Relaxed structures from a DFT study of interstitial Cu at the As core of the Lomer edge dislocation in GaAs (F-43m)

They can include metastable forms and reference structures, such as a clean host or a free molecule. Learned potentials proposed many of the starting structures, and made any amorphous part.

The defect in the dipole's cell (As280CuGa280, charge +1), relaxed in r2SCAN:
561
Lattice="19.9079 -20.1493 -2.0116 19.9108 20.1493 1.9971 0 0 16.0337" pbc="T T T"
Ga 19.954 -18.002 -0.009
As 22.046 -16.566 -0.009
As 18.076 -16.512 -0.009
Ga 20.435 -12.252 -0.009
Ga 24.425 -12.286 -0.011
Ga 16.541 -12.144 -0.007
Ga 12.63 -11.979 -0.006
As 26.507 -10.886 -0.015
As 18.528 -10.757 -0.007
As 22.448 -10.815 -0.011
As 10.616 -10.675 -0.004
As 14.637 -10.68 -0.007
Ga 8.636 -6.677 -0.003
Ga 12.596 -6.676 -0.006
Ga 16.492 -6.567 -0.007
Ga 20.358 -6.479 -0.009
Ga 24.366 -6.467 -0.009
Ga 28.446 -6.376 0.001
Ga 32.61 -6.385 -0.02
As 10.615 -5.361 -0.004
As 6.731 -5.225 -0.004
As 14.501 -5.225 -0.005
As 18.348 -5.038 -0.008
As 22.307 -5.027 -0.008
As 26.342 -4.963 0.001
As 34.718 -4.982 -0.019
As 30.536 -4.863 -0.025
Ga 9.399 -1.238 -0.005
Ga 11.832 -1.239 -0.005
Ga 5.559 -0.823 -0.002
Ga 15.67 -0.822 -0.007
Ga 1.552 -0.743 -0.003
Ga 19.678 -0.741 -0.008
Ga 23.707 -0.694 -0.011
Ga 37.343 -0.696 -0.021
Ga 27.815 -0.591 -0.023
Ga 33.26 -0.608 -0.038
As 19.567 -19.403 1.997
Ga 18.29 -15.096 1.996
Ga 22.256 -15.143 1.995
As 20.327 -13.675 1.995
As 24.344 -13.738 1.994
As 16.474 -13.522 1.998
Ga 18.523 -9.364 1.997
Ga 22.443 -9.373 1.993
Ga 26.484 -9.406 1.991
Ga 10.616 -9.333 2
Ga 14.624 -9.335 1.998
As 8.609 -8.018 2.001
As 12.623 -8.017 1.999
As 16.574 -7.935 1.998
As 20.463 -7.903 1.995
As 24.453 -7.935 1.99
As 28.505 -7.891 1.986
Ga 10.614 -4.03 2
Ga 6.85 -3.866 2
Ga 14.38 -3.866 1.999
Ga 18.143 -3.627 1.996
Ga 22.094 -3.599 1.996
Ga 26.147 -3.513 2.01
Ga 30.793 -3.45 1.977
Ga 34.91 -3.534 1.98
As 8.792 -2.511 1.999
As 12.437 -2.512 2
As 5.129 -2.214 2.002
As 16.099 -2.212 1.998
As 20.024 -2.145 1.998
As 24.008 -2.108 1.999
As 37.032 -2.115 1.988
As 32.928 -2.017 1.986
Ga 8.182 1.91 2.001
Ga 13.042 1.911 1.997
Ga 4.056 2.098 2.003
Ga 17.167 2.1 1.995
Ga 21.172 2.153 1.992
Ga 25.087 2.25 1.972
Ga 35.928 2.211 1.987
Ga 28.784 2.695 2.001
Ga 32.252 2.673 1.998
As 10.613 3.108 1.999
As 6.24 3.468 2.001
As 14.984 3.469 1.997
As 19.083 3.587 1.996
As 23.036 3.66 1.989
As 26.761 3.941 1.992
As 34.275 3.925 1.995
As 30.526 4.279 1.993
Ga 8.597 7.717 2
Ga 12.635 7.715 1.998
Ga 16.717 7.859 1.995
Ga 20.705 7.9 1.994
Ga 24.598 8.008 1.993
Ga 28.512 8.17 1.994
As 10.617 9.243 1.997
As 14.637 9.257 1.992
As 18.692 9.334 1.995
As 22.612 9.394 1.994
As 26.505 9.469 1.994
Ga 24.652 13.582 1.994
Ga 16.788 13.67 1.995
Ga 20.788 13.669 1.996
As 18.839 15.119 1.996
As 22.795 15.11 1.996
As 28.087 -1.957 2.069
Ga 19.954 -18.002 4.002
As 22.046 -16.566 4
As 18.076 -16.512 4.001
Ga 20.435 -12.252 4
Ga 24.424 -12.288 3.999
Ga 16.541 -12.144 4.002
Ga 12.63 -11.979 4.004
As 26.505 -10.889 3.998
As 18.527 -10.757 4.002
As 22.448 -10.815 3.999
As 10.616 -10.675 4.005
As 14.636 -10.68 4.003
Ga 8.637 -6.678 4.006
Ga 12.596 -6.676 4.003
Ga 16.491 -6.568 4.002
Ga 20.354 -6.481 4
Ga 24.352 -6.487 3.998
Ga 32.741 -6.467 3.998
Ga 28.424 -6.424 3.997
As 10.616 -5.361 4.004
As 6.734 -5.225 4.005
As 14.5 -5.225 4.003
As 18.346 -5.038 4.001
As 22.302 -5.03 4
As 26.328 -4.986 3.997
As 30.59 -4.978 4
As 34.759 -4.976 3.996
Cu 29.389 -2.838 3.982
Ga 9.397 -1.239 4.004
Ga 11.829 -1.239 4.004
Ga 5.559 -0.823 4.007
Ga 15.662 -0.822 4.002
Ga 1.554 -0.743 4.008
Ga 19.658 -0.739 4.001
Ga 23.659 -0.69 4
Ga 37.347 -0.696 3.995
Ga 33.265 -0.602 3.997
Ga 27.608 -0.48 4
As 7.751 0.531 4.006
As 13.472 0.532 4.002
As 3.683 0.695 4.008
As 17.533 0.699 4.001
As 21.543 0.756 4.001
As 35.448 0.819 3.994
As 25.487 0.9 4.003
As 31.748 1.323 3.997
As 29.249 1.35 3.999
Ga 10.614 4.632 4.004
Ga 6.4 4.909 4.005
Ga 14.828 4.909 4.002
Ga 18.879 5.009 4.001
Ga 22.839 5.067 4.001
Ga 26.674 5.312 4
Ga 34.37 5.304 3.995
Ga 30.527 5.58 3.997
As 8.579 6.214 4.004
As 12.649 6.213 4.003
As 16.792 6.41 4.001
As 20.804 6.482 4.001
As 24.661 6.634 3.999
As 28.515 6.835 3.998
As 32.536 6.837 3.996
Ga 10.619 10.734 4.006
Ga 14.667 10.735 3.997
Ga 18.703 10.774 4.001
Ga 22.62 10.785 4
Ga 26.52 10.813 3.999
As 16.694 12.211 3.999
As 20.681 12.246 4
As 24.57 12.214 3.999
As 12.651 12.252 3.986
Ga 19.045 16.547 3.999
Ga 22.997 16.521 4
As 21.112 18.002 4
As 28.096 -1.966 5.927
As 19.565 -19.404 6.007
Ga 18.291 -15.095 6.006
Ga 22.256 -15.142 6.005
As 20.327 -13.674 6.005
As 24.344 -13.738 6.004
As 16.473 -13.523 6.005
Ga 18.523 -9.365 6.006
Ga 22.443 -9.373 6.005
Ga 26.485 -9.405 6.005
Ga 10.616 -9.334 6.009
Ga 14.624 -9.335 6.007
As 8.609 -8.018 6.01
As 12.623 -8.017 6.008
As 16.574 -7.935 6.007
As 20.463 -7.903 6.005
As 24.453 -7.935 6.006
As 28.505 -7.889 6.009
Ga 10.615 -4.03 6.009
Ga 6.85 -3.866 6.01
Ga 14.38 -3.866 6.008
Ga 18.143 -3.627 6.005
Ga 22.095 -3.6 6.003
Ga 26.148 -3.515 5.985
Ga 34.907 -3.533 6.012
Ga 30.778 -3.441 6.018
As 8.792 -2.511 6.009
As 12.437 -2.512 6.009
As 5.129 -2.213 6.011
As 16.099 -2.212 6.006
As 20.025 -2.145 6.004
As 24.009 -2.109 6.001
As 37.031 -2.115 6.001
As 32.924 -2.017 6.005
Ga 8.182 1.91 6.01
Ga 13.042 1.91 6.007
Ga 4.056 2.098 6.012
Ga 17.166 2.1 6.007
Ga 21.171 2.153 6.009
Ga 35.928 2.211 6.001
Ga 25.084 2.25 6.031
Ga 28.784 2.695 5.995
Ga 32.252 2.674 5.994
As 10.613 3.108 6.009
As 6.24 3.468 6.01
As 14.984 3.469 6.008
As 19.083 3.587 6.007
As 23.035 3.661 6.014
As 26.76 3.941 6.007
As 34.276 3.926 5.997
As 30.526 4.279 6.001
Ga 8.595 7.713 6.009
Ga 12.638 7.712 6.008
Ga 16.718 7.859 6.007
Ga 20.705 7.9 6.007
Ga 24.599 8.008 6.006
Ga 28.512 8.17 6.003
As 10.618 9.237 6.009
As 14.637 9.258 6.008
As 18.693 9.334 6.007
As 22.613 9.394 6.005
As 26.506 9.469 6.004
Ga 24.655 13.581 6.004
Ga 16.814 13.66 6.007
Ga 20.797 13.666 6.006
As 18.852 15.12 6.006
As 22.801 15.11 6.005
Ga 19.956 -18.002 8.011
As 22.047 -16.565 8.009
As 18.078 -16.512 8.01
Ga 20.436 -12.252 8.01
Ga 24.426 -12.286 8.009
Ga 16.541 -12.145 8.01
Ga 12.631 -11.98 8.013
As 26.507 -10.886 8.011
As 18.527 -10.758 8.01
As 22.448 -10.814 8.01
As 10.617 -10.675 8.014
As 14.637 -10.68 8.011
Ga 8.636 -6.676 8.014
Ga 12.596 -6.676 8.012
Ga 16.492 -6.567 8.011
Ga 20.357 -6.479 8.009
Ga 24.365 -6.467 8.006
Ga 28.445 -6.375 7.995
Ga 32.609 -6.382 8.013
As 10.616 -5.361 8.013
As 6.732 -5.225 8.014
As 14.501 -5.225 8.012
As 18.348 -5.038 8.009
As 22.305 -5.028 8.008
As 26.341 -4.963 7.996
As 34.718 -4.981 8.01
As 30.534 -4.859 8.019
Ga 9.399 -1.238 8.013
Ga 11.832 -1.238 8.014
Ga 5.559 -0.823 8.016
Ga 15.67 -0.822 8.011
Ga 1.552 -0.742 8.018
Ga 19.678 -0.741 8.01
Ga 23.706 -0.693 8.011
Ga 37.343 -0.695 8.009
Ga 27.816 -0.593 8.017
Ga 33.259 -0.607 8.028
As 7.752 0.531 8.015
As 13.477 0.531 8.011
As 3.683 0.695 8.017
As 17.545 0.696 8.01
As 21.571 0.749 8.01
As 25.603 0.822 8.003
As 35.446 0.819 8.005
As 31.773 1.339 8.001
As 29.285 1.352 7.998
Ga 10.614 4.632 8.014
Ga 6.4 4.909 8.015
Ga 14.829 4.909 8.012
Ga 18.88 5.008 8.013
Ga 22.839 5.067 8.02
Ga 26.679 5.311 8.012
Ga 34.37 5.302 8.002
Ga 30.527 5.578 8.007
As 8.58 6.214 8.014
As 12.65 6.213 8.014
As 16.793 6.41 8.013
As 20.805 6.482 8.014
As 24.663 6.632 8.011
As 28.518 6.836 8.008
As 32.536 6.835 8.005
Ga 10.618 10.735 8.011
Ga 14.667 10.735 8.019
Ga 18.703 10.774 8.013
Ga 22.621 10.786 8.01
Ga 26.52 10.814 8.009
As 16.694 12.211 8.015
As 20.681 12.246 8.011
As 24.57 12.214 8.008
As 12.651 12.252 8.031
Ga 19.044 16.548 8.013
Ga 22.997 16.521 8.01
As 21.112 18.002 8.01
As 19.562 -19.405 10.014
Ga 18.293 -15.094 10.014
Ga 22.258 -15.141 10.013
As 20.329 -13.673 10.014
As 24.346 -13.737 10.013
As 16.475 -13.522 10.015
Ga 18.525 -9.364 10.015
Ga 22.449 -9.366 10.012
Ga 26.495 -9.388 10.01
Ga 30.523 -9.396 10.008
Ga 10.617 -9.332 10.017
Ga 14.625 -9.334 10.015
As 8.609 -8.017 10.018
As 12.624 -8.017 10.016
As 16.575 -7.935 10.015
As 20.465 -7.901 10.014
As 24.459 -7.925 10.011
As 28.51 -7.863 10.008
Ga 10.616 -4.029 10.017
Ga 6.849 -3.865 10.018
Ga 14.384 -3.865 10.016
Ga 18.154 -3.626 10.013
Ga 22.119 -3.596 10.012
Ga 26.206 -3.516 10.008
Ga 34.85 -3.519 10.013
Ga 30.538 -3.339 10.016
As 8.792 -2.511 10.017
As 12.44 -2.512 10.017
As 5.125 -2.214 10.02
As 16.106 -2.213 10.014
As 20.041 -2.147 10.013
As 24.048 -2.115 10.011
As 37.006 -2.118 10.009
As 28.218 -2.025 10.003
As 32.843 -2.024 10.013
Ga 8.183 1.91 10.019
Ga 13.046 1.91 10.016
Ga 4.057 2.098 10.021
Ga 17.174 2.098 10.014
Ga 21.185 2.148 10.015
Ga 25.123 2.207 10.015
Ga 35.931 2.211 10.01
Ga 28.791 2.68 10.014
Ga 32.261 2.679 10.009
As 10.615 3.108 10.018
As 6.241 3.469 10.02
As 14.989 3.468 10.016
As 19.093 3.584 10.015
As 23.062 3.638 10.014
As 26.768 3.929 10.011
As 34.283 3.929 10.008
As 30.527 4.273 10.009
Ga 8.597 7.717 10.018
Ga 12.635 7.715 10.018
Ga 16.718 7.86 10.018
Ga 20.705 7.901 10.018
Ga 24.6 8.008 10.015
Ga 28.514 8.169 10.013
As 10.617 9.244 10.02
As 14.637 9.257 10.023
As 18.692 9.335 10.019
As 22.614 9.394 10.014
As 26.507 9.469 10.013
Ga 24.652 13.583 10.012
Ga 16.787 13.671 10.019
Ga 20.788 13.669 10.015
As 18.838 15.119 10.016
As 22.795 15.11 10.014
Ga 19.956 -18.002 12.016
As 22.047 -16.566 12.016
As 18.078 -16.512 12.017
Ga 24.429 -12.281 12.016
Ga 20.437 -12.25 12.017
Ga 16.542 -12.145 12.02
Ga 12.631 -11.98 12.019
As 26.51 -10.877 12.015
As 18.528 -10.757 12.019
As 22.451 -10.811 12.016
As 10.617 -10.675 12.021
As 14.637 -10.68 12.019
Ga 8.636 -6.676 12.022
Ga 12.597 -6.675 12.02
Ga 16.494 -6.566 12.019
Ga 20.361 -6.477 12.017
Ga 24.37 -6.465 12.015
Ga 28.463 -6.367 12.014
Ga 32.59 -6.372 12.013
As 10.616 -5.361 12.021
As 6.731 -5.225 12.022
As 14.502 -5.225 12.02
As 18.351 -5.038 12.018
As 22.311 -5.026 12.017
As 26.35 -4.968 12.015
As 34.705 -4.977 12.013
As 30.528 -4.846 12.014
Ga 9.399 -1.238 12.021
Ga 11.833 -1.239 12.021
Ga 5.558 -0.823 12.024
Ga 15.673 -0.823 12.019
Ga 1.549 -0.743 12.024
Ga 19.684 -0.742 12.018
Ga 23.718 -0.696 12.017
Ga 37.336 -0.696 12.011
Ga 27.81 -0.617 12.015
Ga 33.246 -0.613 12.012
As 7.751 0.53 12.023
As 13.479 0.53 12.019
As 3.682 0.694 12.025
As 17.549 0.695 12.018
As 21.579 0.745 12.017
As 25.616 0.816 12.018
As 35.439 0.817 12.011
As 29.283 1.338 12.015
As 31.771 1.34 12.013
Ga 10.615 4.633 12.022
Ga 6.402 4.911 12.023
Ga 14.83 4.909 12.02
Ga 18.884 5.007 12.019
Ga 22.85 5.053 12.018
Ga 26.68 5.303 12.016
Ga 34.372 5.303 12.013
Ga 30.527 5.574 12.014
As 8.581 6.216 12.023
As 12.65 6.214 12.022
As 16.796 6.409 12.021
As 20.813 6.475 12.019
As 24.666 6.628 12.017
As 28.517 6.832 12.015
As 32.536 6.833 12.013
Ga 14.651 10.754 12.022
Ga 18.696 10.78 12.02
Ga 22.618 10.788 12.017
Ga 26.52 10.815 12.016
As 16.687 12.217 12.022
As 20.678 12.248 12.019
As 24.569 12.215 12.016
As 12.636 12.274 12.025
Ga 22.99 16.522 12.018
Ga 19.026 16.551 12.02
As 21.102 18.001 12.018
As 19.565 -19.404 14.02
Ga 18.291 -15.095 14.021
Ga 22.257 -15.142 14.02
As 20.328 -13.674 14.02
As 24.345 -13.737 14.018
As 16.473 -13.524 14.024
Ga 18.525 -9.363 14.022
Ga 22.449 -9.367 14.02
Ga 26.495 -9.388 14.02
Ga 30.524 -9.397 14.019
Ga 10.616 -9.333 14.025
Ga 14.624 -9.334 14.023
As 8.609 -8.018 14.026
As 12.623 -8.017 14.024
As 16.575 -7.935 14.023
As 20.465 -7.901 14.021
As 24.459 -7.925 14.02
As 28.51 -7.863 14.021
Ga 10.616 -4.029 14.025
Ga 6.849 -3.865 14.026
Ga 14.384 -3.865 14.024
Ga 18.154 -3.626 14.022
Ga 22.12 -3.596 14.021
Ga 26.207 -3.516 14.023
Ga 34.851 -3.52 14.013
Ga 30.539 -3.34 14.013
As 8.792 -2.511 14.025
As 12.439 -2.512 14.025
As 5.126 -2.214 14.028
As 16.106 -2.213 14.023
As 20.041 -2.147 14.022
As 24.048 -2.115 14.022
As 37.006 -2.118 14.014
As 28.219 -2.025 14.028
As 32.844 -2.025 14.012
Ga 8.184 1.91 14.027
Ga 13.046 1.91 14.023
Ga 4.057 2.098 14.028
Ga 17.174 2.098 14.021
Ga 21.185 2.148 14.02
Ga 25.122 2.208 14.021
Ga 35.93 2.21 14.011
Ga 28.791 2.68 14.017
Ga 32.26 2.678 14.018
As 10.614 3.108 14.025
As 6.242 3.468 14.027
As 14.989 3.467 14.023
As 19.093 3.583 14.022
As 23.063 3.638 14.022
As 26.768 3.929 14.021
As 34.282 3.929 14.018
As 30.527 4.273 14.019
Ga 8.598 7.722 14.026
Ga 12.632 7.72 14.024
Ga 16.714 7.864 14.023
Ga 20.704 7.901 14.019
Ga 24.6 8.008 14.019
Ga 28.513 8.17 14.018
As 10.615 9.25 14.025
As 14.633 9.264 14.024
As 18.691 9.335 14.022
As 22.613 9.394 14.02
As 26.506 9.469 14.019
Ga 24.65 13.583 14.02
Ga 16.777 13.678 14.024
Ga 20.784 13.671 14.022
As 18.833 15.12 14.023
As 22.793 15.11 14.022
As 7.752 0.53 16.031
As 13.477 0.531 16.027
As 3.683 0.695 16.032
As 17.545 0.696 16.026
As 21.572 0.749 16.025
As 25.603 0.822 16.032
As 35.446 0.819 16.016
As 31.772 1.338 16.025
As 29.285 1.353 16.032
Ga 10.614 4.633 16.028
Ga 6.401 4.911 16.03
Ga 14.828 4.91 16.026
Ga 18.88 5.008 16.024
Ga 22.839 5.066 16.016
Ga 26.679 5.311 16.02
Ga 34.369 5.301 16.023
Ga 30.527 5.577 16.021
As 8.58 6.216 16.028
As 12.649 6.215 16.027
As 16.793 6.41 16.025
As 20.805 6.482 16.022
As 24.663 6.632 16.022
As 28.518 6.836 16.022
As 32.536 6.835 16.021
Ga 14.652 10.752 16.026
Ga 18.697 10.778 16.025
Ga 22.618 10.787 16.024
Ga 26.519 10.814 16.023
As 16.688 12.215 16.025
As 20.678 12.247 16.025
As 24.568 12.214 16.024
As 12.637 12.273 16.024
Ga 22.99 16.522 16.026
Ga 19.026 16.551 16.026
As 21.102 18.001 16.025
